Relaxed structures: Sc2Sn3Bi

In Sc2Sn3Bi, one Sn atom in 12 (next to 2 Bi, 6 Sc and 4 Sn) was replaced by Zn, Ge or Sb. All runs used one cell of 24 atoms, in which the atoms and the lattice relaxed.

Sc2Sn3Bi (I41/amd), relaxed in r2SCAN:
{"group": "I4_1/amd", "origin": 2, "cell": {"a": 4.308, "c": 31.93}, "sites": [["Bi", "4a", 0, 0.25, 0.875], ["Sc", "8e", 0, 0.25, 0.0492], ["Sn", "4b", 0, 0.25, 0.375], ["Sn", "8e", 0, 0.25, 0.2185]]}

Sc2Sn3Bi (I41/amd), relaxed in HSE06:
{"group": "I4_1/amd", "origin": 2, "cell": {"a": 4.303, "c": 31.744}, "sites": [["Bi", "4a", 0, 0.25, 0.875], ["Sc", "8e", 0, 0.25, 0.0488], ["Sn", "4b", 0, 0.25, 0.375], ["Sn", "8e", 0, 0.25, 0.2181]]}

Zn substituting for Sn (next to 2 Bi, 6 Sc and 4 Sn) in Sc2Sn3Bi (I41/amd), 1 in 12, relaxed in r2SCAN:
24
Lattice="-4.3216 4.2955 0 -4.3201 -4.294 0 2.16 2.147 15.7621" pbc="T T T"
Sn -2.16 -2.147 0.009
Sn -2.161 2.148 0.019
Bi -4.321 0.001 0.074
Bi 0 0 0.076
Sc -4.202 -2.147 2.446
Sc -4.439 2.149 2.446
Sn -6.481 -0.178 3.146
Sn -2.161 0.179 3.146
Sn -2.16 -2.147 4.915
Zn -2.161 2.148 4.985
Sc -4.321 0.001 5.428
Sc 0 0 5.423
Bi -0.399 2.14 7.654
Bi -3.923 2.156 7.654
Sn -2.166 -0.398 7.845
Sn -6.476 0.4 7.845
Sc -2.161 2.148 10.249
Sc -2.16 -2.147 10.335
Sn -4.321 0.001 10.761
Sn 0 0 10.775
Sn -2.17 -0.006 12.797
Sn -2.151 4.301 12.797
Sc -0.016 2.132 13.397
Sc -4.306 2.164 13.397

Zn substituting for Sn (next to 2 Bi, 6 Sc and 4 Sn) in Sc2Sn3Bi (I41/amd), 1 in 12, relaxed in PBEsol (doubtful: it relaxed to a cell whose proportions differ from the given one's by over 8%):
24
Lattice="-4.2993 4.278 0 -4.2983 -4.2769 0 2.1491 2.1385 15.3557" pbc="T T T"
Sn -2.149 -2.138 0.017
Sn -2.15 2.139 0.041
Bi -4.299 0.001 0.064
Bi 0 0 0.061
Sc -4.193 -2.139 2.417
Sc -4.404 2.14 2.417
Sn -6.447 -0.151 2.997
Sn -2.15 0.152 2.997
Sn -2.149 -2.138 4.826
Zn -2.15 2.139 4.832
Sc -4.299 0.001 5.261
Sc 0 0 5.255
Bi -3.888 2.146 7.474
Bi -0.412 2.132 7.474
Sn -2.155 -0.409 7.638
Sn -6.443 0.41 7.638
Sc -2.15 2.139 10.04
Sc -2.149 -2.138 10.102
Sn -4.299 0.001 10.456
Sn 0 0 10.467
Sn -2.158 -0.009 12.516
Sn -2.141 4.287 12.516
Sc -0.018 2.126 13.026
Sc -4.282 2.152 13.026

Zn substituting for Sn (next to 2 Bi, 6 Sc and 4 Sn) in Sc2Sn3Bi (I41/amd), 1 in 12, relaxed in HSE06:
24
Lattice="-4.3187 4.2957 0 -4.3167 -4.2937 0 2.1584 2.1469 15.6695" pbc="T T T"
Sn -2.158 -2.147 0.002
Sn -2.159 2.148 0.019
Bi -4.318 0.001 0.07
Bi 0 0 0.073
Sc -4.19 -2.146 2.433
Sc -4.445 2.148 2.433
Sn -6.476 -0.178 3.11
Sn -2.159 0.18 3.11
Sn -2.158 -2.147 4.893
Zn -2.159 2.148 4.981
Sc -4.318 0.001 5.392
Sc 0 0 5.386
Bi -0.407 2.137 7.617
Bi -3.911 2.159 7.617
Sn -2.167 -0.414 7.795
Sn -6.469 0.416 7.795
Sc -2.159 2.148 10.205
Sc -2.158 -2.147 10.29
Sn -4.318 0.001 10.683
Sn 0 0 10.698
Sn -2.17 -0.01 12.736
Sn -2.148 4.305 12.736
Sc -0.02 2.131 13.31
Sc -4.299 2.165 13.31

Ge substituting for Sn (next to 2 Bi, 6 Sc and 4 Sn) in Sc2Sn3Bi (I41/amd), 1 in 12, relaxed in r2SCAN:
24
Lattice="-4.3053 4.2671 0 -4.3055 -4.2674 0 2.1527 2.1337 15.9292" pbc="T T T"
Sn -2.153 -2.134 0.037
Bi -4.305 0 0.023
Bi 0 0 0.023
Sn -2.153 2.134 0.027
Sc -4.3 -2.135 2.456
Sc -4.311 2.134 2.456
Sn -6.458 -0.052 3.034
Sn -2.153 0.052 3.034
Ge -2.153 2.134 4.906
Sn -2.153 -2.134 5.004
Sc -4.305 0 5.511
Sc 0 0 5.512
Sn -2.15 -0.065 7.935
Sn -6.46 0.065 7.935
Bi -4.231 2.132 7.923
Bi -0.074 2.135 7.923
Sc -2.153 -2.134 10.347
Sc -2.153 2.134 10.373
Sn -4.305 0 10.938
Sn 0 0 10.939
Sn -2.153 -0.002 12.947
Sn -2.153 4.269 12.947
Sc -4.305 2.131 13.53
Sc 0 2.137 13.53

Ge substituting for Sn (next to 2 Bi, 6 Sc and 4 Sn) in Sc2Sn3Bi (I41/amd), 1 in 12, relaxed in PBEsol (doubtful: it relaxed to a cell whose proportions differ from the given one's by over 8%):
24
Lattice="-4.2824 4.2547 0 -4.2827 -4.255 0 2.1414 2.1275 15.5248" pbc="T T T"
Sn -2.141 -2.128 0.037
Bi -4.283 0 0.021
Bi 0 0 0.021
Sn -2.141 2.127 0.022
Sc -4.273 -2.13 2.42
Sc -4.292 2.13 2.42
Sn -6.423 -0.055 2.922
Sn -2.142 0.055 2.922
Ge -2.141 2.127 4.828
Sn -2.141 -2.128 4.908
Sc -4.283 0 5.347
Sc 0 0 5.35
Sn -2.139 -0.123 7.731
Sn -6.426 0.123 7.731
Bi -4.152 2.125 7.718
Bi -0.131 2.13 7.718
Sc -2.141 -2.128 10.113
Sc -2.141 2.127 10.149
Sn -4.283 0 10.625
Sn 0 0 10.625
Sn -2.14 -0.003 12.653
Sn -2.142 4.258 12.653
Sc -4.282 2.122 13.157
Sc -0.001 2.132 13.157

Ge substituting for Sn (next to 2 Bi, 6 Sc and 4 Sn) in Sc2Sn3Bi (I41/amd), 1 in 12, relaxed in HSE06:
24
Lattice="-4.3031 4.261 0 -4.3032 -4.2612 0 2.1516 2.1306 15.8304" pbc="T T T"
Sn -2.152 -2.131 0.037
Bi -4.303 0 0.022
Bi 0 0 0.021
Sn -2.152 2.131 0.026
Sc -4.296 -2.132 2.449
Sc -4.31 2.132 2.449
Sn -6.454 -0.052 3.001
Sn -2.152 0.052 3.001
Ge -2.152 2.131 4.896
Sn -2.152 -2.131 4.986
Sc -4.303 0 5.467
Sc 0 0 5.47
Sn -2.146 -0.103 7.886
Sn -6.46 0.102 7.886
Bi -4.193 2.126 7.872
Bi -0.11 2.135 7.872
Sc -2.152 -2.131 10.295
Sc -2.152 2.131 10.324
Sn -4.303 0 10.854
Sn 0 0 10.854
Sn -2.151 -0.003 12.882
Sn -2.152 4.264 12.882
Sc -4.303 2.126 13.435
Sc 0 2.135 13.435

Sb substituting for Sn (next to 2 Bi, 6 Sc and 4 Sn) in Sc2Sn3Bi (I41/amd), 1 in 12, relaxed in r2SCAN:
24
Lattice="-4.2987 4.3019 0 -4.2985 -4.3018 0 2.1493 2.1509 16.0581" pbc="T T T"
Sn -2.149 -2.151 0.009
Sn -2.149 2.151 0.002
Sc -4.356 -2.15 2.427
Sc -4.241 2.15 2.427
Sn -2.149 -0.061 2.936
Sn -6.448 0.061 2.936
Sn -2.149 -2.151 5.047
Sb -2.149 2.151 4.964
Sc -4.299 0 5.631
Sc 0 0 5.632
Bi -4.28 2.146 8.043
Bi -0.019 2.156 8.043
Sn -6.453 0.018 8.058
Sn -2.145 -0.018 8.058
Sc -2.149 -2.151 10.461
Sc -2.149 2.151 10.475
Sn -4.299 0 11.048
Sn 0 0 11.043
Sn -2.149 -0.001 13.053
Sn -2.149 4.303 13.053
Sc -4.298 2.151 13.631
Sc -0.001 2.151 13.631
Bi -2.149 -2.151 16.045
Bi -2.149 2.151 16.044

Sb substituting for Sn (next to 2 Bi, 6 Sc and 4 Sn) in Sc2Sn3Bi (I41/amd), 1 in 12, relaxed in PBEsol (doubtful: it relaxed to a cell whose proportions differ from the given one's by over 8%):
24
Lattice="-4.2875 4.2859 0 -4.2873 -4.2857 0 2.1437 2.1429 15.6086" pbc="T T T"
Sn -2.144 -2.143 0
Sc -4.342 -2.142 2.402
Sc -4.233 2.143 2.402
Sn -2.143 -0.057 2.825
Sn -6.431 0.057 2.825
Sn -2.144 -2.143 4.947
Sb -2.144 2.143 4.869
Sc -4.287 0 5.428
Sc 0 0 5.43
Sn -6.438 0.03 7.83
Sn -2.137 -0.03 7.83
Bi -4.258 2.137 7.816
Bi -0.029 2.149 7.816
Sc -2.144 -2.143 10.198
Sc -2.144 2.143 10.216
Sn -4.287 0 10.701
Sn 0 0 10.697
Sn -2.144 -0.001 12.724
Sn -2.144 4.287 12.724
Sc -4.287 2.141 13.214
Sc -0.001 2.144 13.214
Bi -2.144 -2.143 15.601
Bi -2.144 2.143 15.599
Sn 0 4.286 15.606

Sb substituting for Sn (next to 2 Bi, 6 Sc and 4 Sn) in Sc2Sn3Bi (I41/amd), 1 in 12, relaxed in HSE06:
24
Lattice="-4.2994 4.2977 0 -4.2992 -4.2975 0 2.1496 2.1487 15.9253" pbc="T T T"
Sn -2.15 -2.149 0.008
Sn -2.15 2.149 0.002
Sc -4.357 -2.148 2.427
Sc -4.242 2.148 2.427
Sn -2.149 -0.058 2.895
Sn -6.449 0.059 2.895
Sb -2.15 2.149 4.942
Sn -2.15 -2.149 5.025
Sc -4.299 0 5.566
Sc 0 0 5.567
Sn -6.456 0.029 7.992
Sn -2.142 -0.029 7.992
Bi -4.27 2.142 7.974
Bi -0.029 2.156 7.974
Sc -2.15 -2.149 10.386
Sc -2.15 2.149 10.401
Sn -4.299 0 10.939
Sn 0 0 10.933
Sn -2.15 -0.001 12.963
Sn -2.15 4.299 12.963
Sc -4.299 2.148 13.504
Sc -0.001 2.15 13.504
Bi -2.15 -2.149 15.915
Bi -2.15 2.149 15.913
